Relaxed crystal structures

Zn3Fe3O8 (C2/m), relaxed in r2SCAN+U:
{"group": "I2/m", "cell": {"a": 5.96, "b": 5.906, "c": 8.505, "beta": 90.27}, "sites": [["Zn", "2a", 0, 0, 0], ["Zn", "4i", 0.7634, 0, 0.3733], ["Fe", "2d", 0.5, 0, 0], ["Fe", "4e", 0.25, 0.25, 0.25], ["O", "8j", 0.2725, 0.227, 0.0103], ["O", "4i", 0.0254, 0, 0.2392], ["O", "4i", 0.4842, 0, 0.2485]]}

FeO2 (Pa-3), relaxed in r2SCAN+U:
{"group": "Pa-3", "cell": {"a": 4.88}, "sites": [["Fe", "4a", 0, 0, 0], ["O", "8c", 0.3713, 0.3713, 0.3713]]}

Zn2Fe3O8 (R-3m), relaxed in r2SCAN+U:
{"group": "R-3m", "cell": {"a": 5.858, "c": 14.194}, "sites": [["Zn", "6c", 0, 0, 0.3856], ["Fe", "9d", 0.5, 0, 0.5], ["O", "6c", 0, 0, 0.2503], ["O", "18h", 0.1526, 0.8474, 0.0994]]}

Zn3Fe3O8 (R-3m), relaxed in r2SCAN+U:
{"group": "R-3m", "cell": {"a": 5.927, "c": 14.631}, "sites": [["Zn", "9d", 0.5, 0, 0.5], ["Fe", "3a", 0, 0, 0], ["Fe", "6c", 0, 0, 0.3727], ["O", "6c", 0, 0, 0.243], ["O", "18h", 0.1595, 0.8405, 0.0811]]}

ZnFeO3 (P-1), relaxed in r2SCAN+U:
{"group": "P-1", "cell": {"a": 5.593, "b": 5.397, "c": 5.303, "alpha": 55.8, "beta": 54, "gamma": 56.13}, "sites": [["Zn", "2i", 0.3657, 0.3672, 0.3574], ["Fe", "2i", 0.1523, 0.1604, 0.1499], ["O", "2i", 0.5825, 0.9437, 0.2226], ["O", "2i", 0.2344, 0.5381, 0.9622], ["O", "2i", 0.9473, 0.2158, 0.5644]]}

ZnFeO3 (P-1), relaxed in r2SCAN:
{"group": "P-1", "cell": {"a": 5.588, "b": 5.339, "c": 5.307, "alpha": 55.72, "beta": 53.58, "gamma": 56.76}, "sites": [["Zn", "2i", 0.3622, 0.3671, 0.3605], ["Fe", "2i", 0.1529, 0.1601, 0.1484], ["O", "2i", 0.5883, 0.9439, 0.2183], ["O", "2i", 0.2367, 0.5331, 0.9591], ["O", "2i", 0.9492, 0.2132, 0.5657]]}
